Relaxed point defects in AlSiCN (P3m1)

Each is one defect in a periodic cell, named by the atoms that it adds and removes. Nearby atoms may have rearranged, and its site needn't be the most stable one. Unless it was free, the lattice is the bulk crystal's, which may come from another functional.

One interstitial F atom (Al16C16FN16Si16, charge +1), loosely relaxed in r2SCAN:
65
Lattice="7.7269 2.6767 -5.0218 -1.5454 8.03 -5.0218 7.7269 2.6767 5.0218" pbc="T T T"
Si 7.652 9.79 -7.711
Si 4.626 9.827 -7.587
C 9.263 10.718 -7.417
C 4.652 8.052 -7.004
C 7.722 8.064 -7.04
F 9.14 10.929 -5.968
Al 1.533 8.05 -5.11
Al 6.173 5.37 -5.026
Al 9.23 5.4 -5.033
Al 4.657 8.057 -5.025
Al 7.719 8.061 -5.023
Al 10.813 8.054 -5.026
Al 12.349 10.714 -5.025
N -0.023 7.146 -4.466
N 4.638 4.475 -4.372
N 7.716 4.478 -4.372
N 6.181 7.148 -4.371
N 3.084 7.153 -4.445
N 9.264 7.172 -4.371
N 4.633 9.834 -4.375
N 12.341 12.497 -4.372
N 7.651 9.788 -4.275
N 10.865 9.797 -4.3
Al 9.26 10.731 -4.239
Si 10.809 4.551 -2.717
Si 3.15 7.113 -2.659
Si 1.532 4.486 -2.574
Si 4.647 4.479 -2.565
Si 7.722 4.476 -2.573
Si 6.18 7.134 -2.565
Si 12.36 7.148 -2.564
Si 9.263 7.153 -2.565
Si 4.617 9.829 -2.574
Si 13.906 9.825 -2.564
Si 3.082 1.913 -2.484
Si 7.629 9.778 -2.495
Si 10.892 9.78 -2.505
C 9.261 10.726 -2.102
C 1.506 2.72 -1.977
C 4.659 2.715 -1.975
C 7.733 2.686 -2.024
C 12.335 5.35 -2.021
C 3.086 5.374 -2.018
C 6.182 5.363 -1.999
C 9.281 5.355 -2.027
C 4.624 8.039 -2.018
C 7.713 8.013 -1.979
C 10.813 8.018 -1.982
C 13.898 8.044 -2.006
Al 4.662 2.72 -0.012
Al 7.735 2.687 -0.006
Al 6.18 5.367 0.004
Al 9.281 5.359 -0.004
Al 12.339 5.362 0.001
Al 15.408 5.382 -0.009
Al 7.713 8.01 -0.009
Al 10.813 8.015 -0.002
N 3.083 1.828 0.536
N 7.731 4.47 0.645
N 9.261 7.15 0.646
N 4.63 4.483 0.654
N 6.171 7.151 0.655
N 10.811 4.576 0.773
Si 7.715 4.479 2.456
C 7.683 2.702 3.04

One interstitial F atom (Al16C16FN16Si16, atomic moments summing to 0.5 μB), loosely relaxed in r2SCAN:
65
Lattice="7.7269 2.6767 -5.0218 -1.5454 8.03 -5.0218 7.7269 2.6767 5.0218" pbc="T T T"
Si 7.697 9.802 -7.672
Si 4.629 9.822 -7.607
C 9.31 10.698 -7.4
C 6.161 10.695 -7.09
C 4.645 8.044 -7.033
C 7.734 8.048 -7.043
Al 6.269 10.72 -5.059
Al 7.714 2.688 -5.019
Al 6.19 5.362 -5.031
Al 9.269 5.38 -5.019
Al 1.56 8.035 -5.045
Al 7.731 8.019 -5.03
Al 4.673 8.053 -5.036
Al 9.187 10.769 -4.472
N 4.66 4.475 -4.375
N 7.733 4.472 -4.383
N -0.004 7.122 -4.447
N 3.127 7.13 -4.437
N 6.194 7.13 -4.375
N 9.283 7.163 -4.389
N 4.675 9.834 -4.381
N 10.806 9.835 -4.378
N 12.357 12.489 -4.391
N 7.665 9.688 -4.231
Si 1.553 4.465 -2.579
Si 4.659 4.467 -2.565
Si 7.733 4.471 -2.581
Si 10.826 4.513 -2.649
Si 3.158 7.113 -2.628
Si 6.201 7.134 -2.566
Si 9.274 7.159 -2.584
Si 12.371 7.154 -2.571
Si 4.649 9.827 -2.581
Si 13.909 9.822 -2.571
Si 3.116 1.877 -2.481
Si 7.672 9.766 -2.48
Si 10.85 9.808 -2.544
C 9.285 5.395 -2.066
C 9.267 10.723 -2.066
C 1.535 2.702 -1.975
C 4.677 2.708 -1.959
C 3.105 5.36 -2.023
C 6.192 5.36 -2.006
C 12.364 5.359 -2.022
C 4.651 8.035 -2.024
C 7.733 7.998 -1.958
C 10.822 8.035 -2.011
C 13.909 8.044 -2.003
F 9.591 3.393 -0.665
Al 4.688 2.709 0.006
Al 9.316 5.294 -0.035
Al 3.088 5.375 -0.021
Al 6.195 5.359 0
Al 12.386 5.376 -0.01
Al 4.628 8.042 -0.022
Al 7.736 7.989 0.006
Al 10.827 8.007 -0.014
N 3.114 1.816 0.575
N 4.636 4.49 0.648
N 6.168 7.144 0.648
N 9.287 7.116 0.642
N 7.722 4.478 0.668
N 10.907 4.597 0.788
Si 7.73 4.473 2.462
C 7.712 2.693 3.047

One interstitial F atom (Al39C39FN39Si39, charge -1), relaxed in r2SCAN:
157
Lattice="10.8176 2.6767 5.0218 6.1815 5.3533 -10.0437 -1.5454 8.03 10.0437" pbc="T T T"
Si 6.177 7.138 -7.605
C 6.136 5.324 -7.09
F 7.725 6.244 -5.595
Al 6.225 5.377 -5.026
Al 9.225 5.379 -5.024
Al 7.723 7.976 -5.026
Al 10.837 8.042 -5.014
Al 13.904 8.029 -5.029
N 4.65 4.465 -4.373
N 12.374 7.139 -4.368
N 7.725 4.349 -4.297
N 6.082 7.191 -4.298
N 9.364 7.194 -4.296
Si 4.648 4.465 -2.568
Si 12.359 7.141 -2.556
Si 15.435 7.126 -2.59
Si 4.635 9.813 -2.559
Si 7.725 9.799 -2.569
Si 10.821 9.813 -2.557
Si 13.908 9.811 -2.562
Si 7.725 4.436 -2.539
Si 6.158 7.149 -2.54
Si 9.29 7.15 -2.538
C 4.639 2.676 -2.006
C 3.096 5.353 -2.006
C 6.182 5.353 -1.983
C 9.268 5.354 -1.982
C 12.358 5.353 -2.002
C 4.615 8.04 -1.966
C 7.723 8.026 -1.982
C 10.832 8.04 -1.965
C 13.905 8.026 -2.004
C 6.183 10.702 -2.005
C 9.269 10.699 -2.008
C 12.365 10.709 -2.001
Al 1.546 2.685 0.004
Al 4.639 2.68 -0.008
Al 3.094 5.362 -0.009
Al 6.181 5.355 0.007
Al 9.273 5.352 0.008
Al 12.366 5.352 0
Al 4.628 8.035 0.018
Al 7.727 8.028 0.007
Al 10.828 8.03 0.018
Al 13.923 8.03 0.001
Al 6.181 10.7 -0.006
Al 9.274 10.697 -0.01
Al 12.357 10.707 0.001
Al 15.427 10.719 0.007
N 3.097 1.787 0.627
N 1.544 4.486 0.622
N 6.184 12.482 0.627
N 9.293 12.477 0.622
N 4.634 4.463 0.651
N 7.725 4.46 0.659
N 10.821 4.459 0.654
N 3.084 7.14 0.657
N 6.178 7.14 0.661
N 9.274 7.137 0.659
N 12.373 7.133 0.655
N 4.632 9.819 0.654
N 7.727 9.814 0.651
N 10.816 9.815 0.656
N 13.889 9.816 0.655
N 12.365 12.493 0.65
N 15.444 12.503 0.653
Si 3.095 1.786 2.438
Si 1.543 4.483 2.431
Si 6.183 12.485 2.438
Si 9.292 12.479 2.431
Si 6.178 1.782 2.459
Si 4.632 4.462 2.46
Si 7.725 4.462 2.463
Si 10.821 4.459 2.462
Si 3.089 7.14 2.464
Si 6.181 7.14 2.467
Si 9.273 7.136 2.463
Si 12.371 7.133 2.46
Si 4.633 9.819 2.461
Si 7.727 9.816 2.46
Si 10.816 9.811 2.462
Si 13.905 9.817 2.465
Si 12.368 12.493 2.46
C 1.545 2.729 2.953
C 4.639 2.679 3.019
C 7.725 2.677 3.014
C 12.367 5.35 3.02
C 3.09 5.36 3.017
C 6.179 5.354 3.021
C 9.273 5.351 3.018
C 1.54 8.027 3.02
C 4.634 8.033 3.021
C 7.728 8.03 3.022
C 10.821 8.025 3.015
C 3.08 10.7 3.016
C 6.181 10.701 3.02
C 9.276 10.701 3.018
C 12.358 10.707 3.022
C 7.775 13.355 2.955
C 10.826 13.38 3.016
C 13.911 13.385 3.018
Al 0.005 5.34 5.022
Al 3.085 5.337 5.022
Al 6.184 5.356 5.023
Al 9.27 5.353 5.017
Al 1.546 8.026 5.023
Al 4.632 8.019 5.024
Al 7.73 8.025 5.024
Al 10.811 8.04 5.014
Al 3.098 10.714 5.022
Al 6.18 10.678 5.029
Al 9.26 10.719 5.024
Al 12.355 10.707 5.024
Al 10.801 13.384 5.023
Al 13.898 13.376 5.016
Al 15.448 16.053 5.025
N 10.812 4.462 5.65
N 13.89 15.155 5.644
N 1.544 4.443 5.67
N 4.647 4.473 5.676
N 7.727 4.46 5.67
N 3.088 7.127 5.669
N 6.185 7.137 5.674
N 9.274 7.135 5.67
N 1.548 9.813 5.669
N 4.629 9.794 5.674
N 7.731 9.797 5.678
N 10.808 9.821 5.672
N 9.256 12.499 5.673
N 12.353 12.489 5.671
Si 0.003 7.133 7.48
Si 3.09 7.129 7.478
Si 6.185 7.137 7.483
Si 9.275 7.135 7.481
Si 1.55 9.813 7.479
Si 4.638 9.809 7.483
Si 7.725 9.811 7.488
Si 10.808 9.819 7.481
Si 9.259 12.499 7.478
Si 12.355 12.487 7.481
C 9.268 5.353 8.039
C 1.548 8.027 8.037
C 4.635 8.023 8.035
C 7.731 8.027 8.043
C 10.814 8.038 8.036
C 9.267 10.712 8.044
C 6.18 10.683 8.076
Al 1.555 8.024 10.044
Al 4.643 8.028 10.033
Al 7.726 8.034 10.045
Al 9.275 10.705 10.045
Al 6.181 10.701 10.061
N 4.632 9.81 10.696
N 7.73 9.816 10.7
N 10.819 9.809 10.692
Si 7.729 9.816 12.506
C 9.276 10.703 13.063

One interstitial Fe atom (Al16C16FeN16Si16, charge +2), loosely relaxed in r2SCAN:
65
Lattice="7.7269 2.6767 -5.0218 -1.5454 8.03 -5.0218 7.7269 2.6767 5.0218" pbc="T T T"
Si 4.631 9.808 -7.634
Si 7.731 9.644 -7.52
C 9.247 10.724 -7.076
C 7.729 7.945 -7.005
C 4.645 8.035 -7.049
Al 6.172 5.361 -5.051
Al 1.603 7.999 -5.102
Al 4.65 8.032 -5.052
Al 7.723 8.018 -5.008
Al 9.269 10.711 -5.031
N 4.645 4.47 -4.382
N 7.733 4.461 -4.37
N 0.007 7.145 -4.369
N 3.108 7.131 -4.41
N 6.181 7.13 -4.382
N 9.279 7.145 -4.401
N 4.64 9.821 -4.404
N 7.73 9.811 -4.403
N 10.817 9.818 -4.409
N 12.362 12.486 -4.4
Fe 9.271 3.573 -3.319
Si 1.559 4.437 -2.597
Si 4.601 4.469 -2.581
Si 3.1 7.137 -2.62
Si 9.279 7.15 -2.613
Si 6.161 7.169 -2.582
Si 12.374 7.16 -2.584
Si 4.667 9.819 -2.597
Si 7.742 9.814 -2.595
Si 10.827 9.812 -2.598
Si 13.896 9.798 -2.584
Si 10.969 4.546 -2.5
Si 7.574 4.552 -2.497
C 1.559 2.663 -2.046
C 4.64 2.681 -2.031
C 7.753 2.694 -2.049
C 9.273 5.326 -2.049
C 3.067 5.364 -2.032
C 6.101 5.403 -1.974
C 12.44 5.398 -1.984
C 4.62 8.05 -2.031
C 7.729 8.028 -2.031
C 10.821 8.025 -2.028
C 13.918 8.028 -2.028
C 6.202 10.706 -2.044
C 9.285 10.702 -2.047
Al 1.551 2.733 -0.079
Al 6.138 10.677 -0.077
Al 4.65 2.687 -0.034
Al 7.738 2.685 -0.007
Al 9.273 5.345 -0.008
Al 3.094 5.364 -0.03
Al 6.165 5.366 0.022
Al 12.374 5.367 0.013
Al 4.632 8.027 -0.029
Al 7.728 8.02 -0.032
Al 10.826 8.023 -0.03
N 4.627 4.456 0.637
N 7.724 4.466 0.621
N 10.824 4.465 0.616
N 9.272 7.136 0.618
N 6.185 7.153 0.637
N 3.09 1.78 0.651
Si 7.733 4.459 2.428
Si 10.828 4.452 2.425

One interstitial Fe atom (Al16C16FeN16Si16, charge +4, atomic moments summing to 1.8 μB), relaxed in r2SCAN:
65
Lattice="7.7269 2.6767 -5.0218 -1.5454 8.03 -5.0218 7.7269 2.6767 5.0218" pbc="T T T"
Si 7.73 9.632 -7.744
Si 4.581 9.781 -7.627
C 4.657 8.026 -7.021
C 7.726 7.992 -7.023
C 6.176 10.699 -6.977
C 9.278 10.705 -6.98
Al 6.137 5.38 -5.074
Al 1.564 8.021 -5.074
Al 4.634 8.031 -5.027
Al 7.72 8.02 -5.019
Al 9.313 10.685 -4.851
Al 6.161 10.685 -4.845
N 4.631 4.47 -4.386
N 7.709 4.474 -4.436
N 0.001 7.12 -4.434
N 3.079 7.145 -4.37
N 6.172 7.139 -4.386
N 9.275 7.122 -4.377
N 4.61 9.8 -4.367
N 7.738 9.784 -4.351
N 10.856 9.793 -4.364
N 12.38 12.498 -4.376
Si 7.565 4.557 -2.726
Si 10.977 4.551 -2.721
Si 1.561 4.453 -2.576
Si 4.613 4.465 -2.6
Si 3.151 7.104 -2.596
Si 6.167 7.159 -2.6
Si 9.275 7.204 -2.607
Si 12.38 7.159 -2.599
Si 4.652 9.805 -2.575
Si 7.737 9.805 -2.557
Si 10.832 9.808 -2.572
Si 13.899 9.79 -2.599
C 1.556 2.677 -2.031
C 4.648 2.697 -2.015
C 3.077 5.358 -2
C 6.141 5.379 -2.01
C 9.277 5.363 -1.957
C 12.396 5.375 -2.001
C 4.626 8.04 -1.998
C 7.716 8.011 -2.015
C 10.832 8.017 -2
C 13.908 8.031 -2.018
C 6.186 10.701 -2.03
C 9.286 10.699 -2.028
Fe 9.271 3.57 -1.609
Al 1.548 2.692 -0.056
Al 6.17 10.7 -0.055
Al 4.673 2.703 -0.045
Al 3.105 5.345 -0.005
Al 6.18 5.355 0.001
Al 12.37 5.366 0.003
Al 4.651 8.024 -0.003
Al 7.724 7.987 -0.045
Al 10.817 8.032 -0.006
Al 9.282 5.382 0.177
N 3.108 1.794 0.588
N 4.643 4.457 0.635
N 6.19 7.135 0.635
N 7.714 4.47 0.666
N 10.851 4.469 0.671
N 9.274 7.168 0.654
Si 7.723 4.465 2.463
Si 10.834 4.457 2.464

One interstitial Fe atom (Al16C16FeN16Si16, atomic moments summing to 1.7 μB), loosely relaxed in r2SCAN:
65
Lattice="7.7269 2.6767 -5.0218 -1.5454 8.03 -5.0218 7.7269 2.6767 5.0218" pbc="T T T"
Si 7.731 9.715 -7.644
Si 4.604 9.792 -7.588
C 4.628 8.02 -7.015
C 7.724 7.996 -7.013
C 9.383 10.647 -7.027
C 6.079 10.653 -7.028
Al 6.159 5.366 -5.031
Al 9.274 5.364 -5.011
Al 1.564 8.018 -5.012
Al 4.644 8.03 -5.019
Al 7.728 8.031 -5.012
Al 9.293 10.697 -4.957
Al 13.898 13.374 -5.012
N 4.637 4.456 -4.364
N 7.708 4.47 -4.392
N 0.003 7.116 -4.391
N 3.111 7.126 -4.37
N 6.187 7.138 -4.365
N 9.277 7.149 -4.373
N 12.354 12.479 -4.373
N 4.627 9.804 -4.346
N 7.729 9.79 -4.331
N 10.835 9.804 -4.348
Si 4.629 4.445 -2.558
Si 7.639 4.508 -2.622
Si 10.911 4.501 -2.62
Si 3.134 7.114 -2.564
Si 6.192 7.15 -2.559
Si 12.364 7.15 -2.557
Si 9.277 7.174 -2.566
Si 13.896 9.808 -2.557
Si 1.555 4.455 -2.544
Si 4.647 9.809 -2.544
Si 7.728 9.817 -2.535
Si 10.821 9.811 -2.545
C 1.538 2.672 -1.986
C 4.628 2.67 -1.993
C 3.102 5.338 -1.995
C 6.15 5.37 -1.997
C 12.392 5.373 -1.99
C 9.268 5.466 -2.004
C 4.657 8.028 -1.995
C 7.729 8.039 -1.995
C 10.823 8.039 -1.993
C 13.894 8.039 -1.989
C 9.275 10.705 -1.987
Fe 9.274 3.568 -1.584
Al 4.659 2.686 -0.012
Al 3.096 5.355 0.002
Al 6.175 5.356 0.008
Al 12.362 5.352 0.01
Al 4.637 8.024 0.002
Al 7.729 8.005 -0.013
Al 10.82 8.023 0.002
Al 7.714 2.672 0.067
Al 9.271 5.365 0.069
N 3.111 1.79 0.633
N 4.636 4.46 0.658
N 7.696 4.478 0.697
N 10.84 4.473 0.695
N 6.182 7.138 0.658
N 9.275 7.15 0.677
Si 7.712 4.468 2.49
Si 10.814 4.461 2.49
C 7.729 2.681 3.035

One interstitial Fe atom (Al16C16FeN16Si16, charge -2), loosely relaxed in r2SCAN:
65
Lattice="7.7269 2.6767 -5.0218 -1.5454 8.03 -5.0218 7.7269 2.6767 5.0218" pbc="T T T"
Al 6.174 10.691 -9.991
Si 7.735 9.707 -7.624
Si 4.613 9.8 -7.587
C 6.074 10.645 -7.097
C 9.393 10.638 -7.097
C 4.615 8.022 -7.019
C 7.725 7.975 -7.007
Al 6.162 5.365 -5.024
Al 9.282 5.367 -4.969
Al 1.571 8.014 -4.972
Al 4.656 8.049 -5.02
Al 7.73 8.041 -5.005
Al 10.808 8.055 -5.027
Al 12.335 10.702 -5.027
Al 9.181 10.758 -5.041
N 4.641 4.452 -4.359
N 7.7 4.476 -4.398
N 0.011 7.088 -4.398
N 3.138 7.11 -4.383
N 6.192 7.138 -4.358
N 9.278 7.169 -4.377
N 4.682 9.836 -4.36
N 10.778 9.836 -4.369
N 12.338 12.47 -4.378
N 7.726 9.767 -4.272
Si 1.553 4.433 -2.552
Si 7.643 4.508 -2.599
Si 10.914 4.506 -2.603
Si 3.126 7.116 -2.573
Si 9.274 7.163 -2.564
Si 4.664 9.821 -2.552
Si 10.799 9.826 -2.557
Si 3.087 1.783 -2.501
Si 4.639 4.439 -2.548
Si 6.202 7.146 -2.547
Si 12.352 7.154 -2.548
Si 7.725 9.818 -2.5
Si 13.888 9.815 -2.549
C 9.273 5.475 -2.076
C 4.633 2.67 -1.976
C 3.105 5.33 -2.004
C 6.144 5.374 -1.977
C 12.409 5.382 -1.985
C 4.662 8.029 -2.004
C 7.731 8.035 -1.976
C 13.879 8.047 -1.975
C 10.814 8.053 -1.998
C 9.271 10.706 -1.952
C 1.539 2.668 -1.949
Fe 9.281 3.562 -1.697
Al 4.682 2.691 -0.004
Al 7.822 2.734 -0.019
Al 9.27 5.242 -0.019
Al 12.354 5.345 0.016
Al 6.177 5.356 0.025
Al 7.737 7.983 -0.004
Al 10.81 8.003 0.001
N 3.139 1.798 0.623
N 4.621 4.474 0.664
N 10.857 4.485 0.749
N 6.162 7.143 0.664
N 9.276 7.087 0.662
N 7.672 4.492 0.75
Si 7.708 4.472 2.522
C 7.73 2.687 3.072

One interstitial Fe atom (Al16C16FeN16Si16, charge -4), loosely relaxed in r2SCAN:
65
Lattice="7.7269 2.6767 -5.0218 -1.5454 8.03 -5.0218 7.7269 2.6767 5.0218" pbc="T T T"
Al 6.182 10.689 -9.957
Si 7.752 9.755 -7.654
Si 4.627 9.807 -7.581
C 9.412 10.636 -7.154
C 6.085 10.637 -7.149
C 4.626 8.027 -7.022
C 7.736 8 -7.022
Al 6.166 5.377 -5.018
Al 4.684 8.071 -5.026
Al 7.742 8.061 -5.013
Al 10.809 8.089 -5.036
Al 12.32 10.705 -5.036
Al 9.114 10.813 -5.049
Al 9.3 5.383 -4.934
Al 1.6 8.013 -4.935
N 4.657 4.451 -4.359
N 7.702 4.489 -4.417
N 0.03 7.069 -4.423
N 3.187 7.097 -4.392
N 6.213 7.147 -4.358
N 9.288 7.205 -4.386
N 10.762 9.861 -4.36
N 12.326 12.465 -4.387
N 4.719 9.853 -4.35
N 7.734 9.737 -4.217
Si 1.572 4.432 -2.551
Si 7.699 4.491 -2.623
Si 10.892 4.489 -2.63
Si 3.14 7.122 -2.567
Si 9.286 7.17 -2.557
Si 12.359 7.17 -2.553
Si 4.685 9.826 -2.551
Si 10.809 9.835 -2.555
Si 13.891 9.823 -2.554
Si 3.107 1.805 -2.47
Si 4.651 4.437 -2.55
Si 6.223 7.159 -2.549
Si 7.728 9.812 -2.47
C 9.294 5.493 -2.124
C 4.655 2.685 -1.957
C 3.123 5.332 -2.009
C 6.177 5.37 -1.99
C 12.404 5.381 -2.001
C 4.681 8.033 -2.009
C 7.742 8.032 -1.955
C 10.826 8.063 -2
C 13.878 8.062 -1.957
C 1.548 2.679 -1.919
C 9.284 10.713 -1.923
Fe 9.293 3.571 -1.672
Al 4.723 2.707 0.003
Al 7.91 2.785 -0.035
Al 9.282 5.162 -0.034
Al 12.357 5.346 0.009
Al 6.186 5.364 0.022
Al 7.757 7.96 0.004
Al 10.819 7.99 -0.004
N 3.177 1.814 0.601
N 4.625 4.498 0.662
N 6.156 7.149 0.661
N 9.293 7.068 0.672
N 7.641 4.524 0.806
N 10.902 4.515 0.806
Si 7.709 4.486 2.558
C 7.736 2.694 3.101

One interstitial Fe atom (Al16C16FeN16Si16, charge -3, atomic moments summing to 0.3 μB), loosely relaxed in r2SCAN:
65
Lattice="7.7269 2.6767 -5.0218 -1.5454 8.03 -5.0218 7.7269 2.6767 5.0218" pbc="T T T"
Al 6.173 10.686 -9.973
Si 7.738 9.734 -7.642
Si 4.616 9.801 -7.585
C 6.071 10.636 -7.117
C 9.4 10.632 -7.116
C 4.612 8.021 -7.022
C 7.723 7.99 -7.017
Al 6.156 5.368 -5.024
Al 9.285 5.371 -4.951
Al 1.579 8.01 -4.955
Al 7.73 8.048 -5.011
Al 4.664 8.058 -5.023
Al 10.8 8.07 -5.033
Al 12.32 10.701 -5.033
Al 9.138 10.784 -5.047
N 4.642 4.448 -4.36
N 7.693 4.48 -4.413
N 0.016 7.072 -4.414
N 3.156 7.1 -4.39
N 6.196 7.139 -4.36
N 9.276 7.183 -4.383
N 4.697 9.842 -4.355
N 10.763 9.845 -4.365
N 12.325 12.464 -4.384
N 7.723 9.746 -4.242
Si 1.554 4.432 -2.552
Si 7.671 4.493 -2.617
Si 10.892 4.491 -2.621
Si 3.126 7.116 -2.573
Si 9.273 7.161 -2.563
Si 12.346 7.155 -2.552
Si 4.665 9.821 -2.552
Si 10.795 9.827 -2.557
Si 13.884 9.819 -2.552
Si 3.089 1.79 -2.485
Si 4.642 4.435 -2.55
Si 6.206 7.145 -2.55
Si 7.72 9.812 -2.484
C 9.278 5.483 -2.096
C 4.637 2.674 -1.968
C 3.108 5.327 -2.008
C 6.159 5.365 -1.986
C 12.395 5.375 -1.995
C 4.667 8.026 -2.008
C 7.729 8.03 -1.967
C 10.813 8.055 -2
C 13.869 8.052 -1.968
C 1.536 2.672 -1.935
C 9.271 10.706 -1.937
Fe 9.281 3.563 -1.685
Al 4.699 2.697 -0.002
Al 7.865 2.759 -0.029
Al 9.27 5.192 -0.029
Al 12.349 5.341 0.011
Al 6.175 5.356 0.021
Al 7.74 7.964 -0.001
Al 10.807 7.992 -0.002
N 3.155 1.803 0.607
N 4.616 4.484 0.662
N 6.151 7.142 0.662
N 9.278 7.07 0.667
N 7.647 4.507 0.78
N 10.875 4.498 0.78
Si 7.701 4.476 2.541
C 7.725 2.686 3.087

One interstitial Fe atom (Al16C16FeN16Si16, charge -1, atomic moments summing to 0.9 μB), loosely relaxed in r2SCAN:
65
Lattice="7.7269 2.6767 -5.0218 -1.5454 8.03 -5.0218 7.7269 2.6767 5.0218" pbc="T T T"
Al 6.173 10.695 -10.009
Si 7.698 9.715 -7.636
Si 4.602 9.792 -7.594
C 6.075 10.636 -7.078
C 4.617 8.02 -7.014
C 7.721 7.991 -7.009
C 9.399 10.67 -7.039
Al 6.162 5.363 -5.021
Al 9.278 5.365 -4.991
Al 1.569 8.015 -4.997
Al 4.65 8.042 -5.016
Al 7.726 8.034 -5.006
Al 10.812 8.041 -5.02
Al 9.232 10.717 -4.991
Al 12.345 10.701 -5.025
N 4.638 4.453 -4.362
N 7.708 4.475 -4.381
N 0.012 7.101 -4.395
N 3.123 7.118 -4.371
N 6.187 7.136 -4.358
N 9.274 7.157 -4.371
N 4.67 9.829 -4.361
N 10.805 9.818 -4.355
N 12.341 12.474 -4.38
N 7.724 9.772 -4.294
Si 4.63 4.441 -2.555
Si 7.645 4.478 -2.594
Si 10.925 4.525 -2.645
Si 3.127 7.119 -2.56
Si 6.195 7.146 -2.551
Si 9.275 7.165 -2.559
Si 12.359 7.155 -2.553
Si 4.664 9.819 -2.554
Si 13.888 9.812 -2.55
Si 1.549 4.443 -2.548
Si 7.724 9.815 -2.515
Si 10.809 9.815 -2.55
C 1.535 2.672 -1.966
C 4.627 2.669 -1.992
C 3.099 5.335 -1.998
C 6.153 5.364 -1.987
C 12.412 5.381 -1.997
C 9.311 5.469 -2.027
C 4.66 8.029 -2.001
C 7.727 8.033 -1.982
C 10.818 8.044 -1.993
C 13.885 8.046 -1.974
C 9.271 10.704 -1.972
Fe 9.302 3.566 -1.66
Al 4.681 2.691 -0.018
Al 7.788 2.721 0.007
Al 9.252 5.296 0.023
Al 12.353 5.347 0.004
Al 6.173 5.358 0.02
Al 7.732 7.992 -0.006
Al 10.812 8.011 0.005
N 3.133 1.796 0.604
N 4.627 4.468 0.66
N 7.671 4.49 0.739
N 10.842 4.478 0.714
N 6.168 7.143 0.663
N 9.272 7.113 0.671
Si 7.706 4.47 2.515
Si 10.808 4.46 2.499
C 7.733 2.685 3.061

One interstitial Fe atom (Al16C16FeN16Si16, charge +1, atomic moments summing to 2.5 μB), loosely relaxed in r2SCAN:
65
Lattice="7.7269 2.6767 -5.0218 -1.5454 8.03 -5.0218 7.7269 2.6767 5.0218" pbc="T T T"
Si 7.731 9.682 -7.665
Si 4.6 9.79 -7.587
C 4.634 8.022 -7.017
C 7.728 7.986 -7.01
C 6.112 10.646 -7.014
C 9.332 10.669 -7.023
Al 3.093 5.351 -5.022
Al 6.152 5.37 -5.036
Al 1.564 8.017 -5.024
Al 4.638 8.027 -5.022
Al 7.727 8.025 -5.009
Al 6.16 10.694 -4.901
Al 9.307 10.689 -4.947
N 4.634 4.46 -4.365
N 7.71 4.468 -4.407
N 0.002 7.116 -4.397
N 3.102 7.13 -4.363
N 6.181 7.14 -4.366
N 9.277 7.139 -4.365
N 12.364 12.484 -4.366
N 4.618 9.8 -4.347
N 7.737 9.794 -4.34
N 10.841 9.8 -4.348
Si 7.622 4.51 -2.654
Si 4.623 4.455 -2.563
Si 10.934 4.525 -2.644
Si 3.126 7.116 -2.562
Si 6.181 7.152 -2.564
Si 9.274 7.18 -2.565
Si 12.367 7.153 -2.56
Si 13.896 9.802 -2.561
Si 1.557 4.451 -2.544
Si 4.653 9.808 -2.545
Si 7.734 9.817 -2.538
Si 10.827 9.808 -2.547
C 1.547 2.669 -1.996
C 4.633 2.679 -1.996
C 3.091 5.345 -1.992
C 6.154 5.369 -2.001
C 9.295 5.445 -1.989
C 12.403 5.371 -1.99
C 4.643 8.032 -1.992
C 7.723 8.034 -1.999
C 10.823 8.035 -1.996
C 13.894 8.038 -1.988
C 9.281 10.7 -1.991
Fe 9.231 3.603 -1.552
Al 1.548 2.688 -0.006
Al 4.659 2.691 -0.018
Al 3.098 5.351 0.007
Al 6.173 5.357 0.009
Al 12.368 5.356 0.013
Al 4.641 8.023 0.006
Al 7.727 8.002 -0.019
Al 6.172 10.695 -0.007
Al 9.274 5.372 0.133
N 3.11 1.792 0.624
N 4.637 4.458 0.657
N 7.691 4.479 0.705
N 10.847 4.465 0.69
N 6.185 7.137 0.656
N 9.275 7.159 0.675
Si 7.711 4.468 2.497
Si 10.823 4.453 2.488
C 7.734 2.678 3.027

One interstitial Fe atom (Al16C16FeN16Si16, charge +3, atomic moments summing to 0.9 μB), relaxed in r2SCAN:
65
Lattice="7.7269 2.6767 -5.0218 -1.5454 8.03 -5.0218 7.7269 2.6767 5.0218" pbc="T T T"
Si 7.721 9.747 -7.658
Si 4.624 9.8 -7.578
C 4.661 8.028 -7.008
C 7.723 8.025 -7.018
C 9.208 10.743 -6.992
Al 6.166 5.362 -5.054
Al 3.107 5.389 -5.013
Al 1.541 8.032 -5.048
Al 4.612 7.998 -5.013
Al 7.722 8.008 -5.03
Al 6.014 10.603 -4.86
Al 9.452 10.603 -4.868
N 4.627 4.468 -4.38
N 7.716 4.467 -4.414
N 6.17 7.141 -4.381
N 9.278 7.116 -4.353
N -0.015 7.158 -4.406
N 7.735 9.843 -4.434
N 12.384 12.496 -4.353
N 3.058 7.156 -4.335
N 10.933 9.747 -4.333
N 4.527 9.753 -4.343
Si 4.626 4.475 -2.581
Si 7.657 4.5 -2.644
Si 10.872 4.498 -2.635
Si 6.164 7.139 -2.581
Si 12.381 7.129 -2.576
Si 9.278 7.155 -2.557
Si 7.734 9.816 -2.568
Si 13.924 9.802 -2.576
Si 1.548 4.499 -2.54
Si 3.103 7.129 -2.535
Si 4.604 9.792 -2.539
Si 10.86 9.789 -2.536
C 1.552 2.686 -2.057
C 6.176 10.696 -2.059
C 4.636 2.682 -2.036
C 7.781 2.715 -1.968
C 9.266 5.286 -1.967
C 3.086 5.362 -1.978
C 6.165 5.363 -2.019
C 12.365 5.358 -1.996
C 4.626 8.029 -1.978
C 7.722 8.026 -2.036
C 10.831 8.008 -1.987
C 13.924 8.021 -2.04
C 9.289 10.696 -2.046
Fe 9.272 3.566 -0.874
Al 1.531 2.679 -0.041
Al 4.602 2.671 -0.033
Al 3.126 5.304 0.013
Al 6.178 5.355 -0.028
Al 12.379 5.367 -0.008
Al 4.695 8.023 0.013
Al 7.714 8.061 -0.032
Al 9.279 5.55 0.154
N 3.066 1.787 0.616
N 4.665 4.428 0.643
N 7.769 4.437 0.579
N 10.796 4.439 0.589
N 6.223 7.128 0.643
N 9.27 7.261 0.679
Si 7.738 4.456 2.45
Si 10.82 4.453 2.453
Al 7.717 2.687 4.981
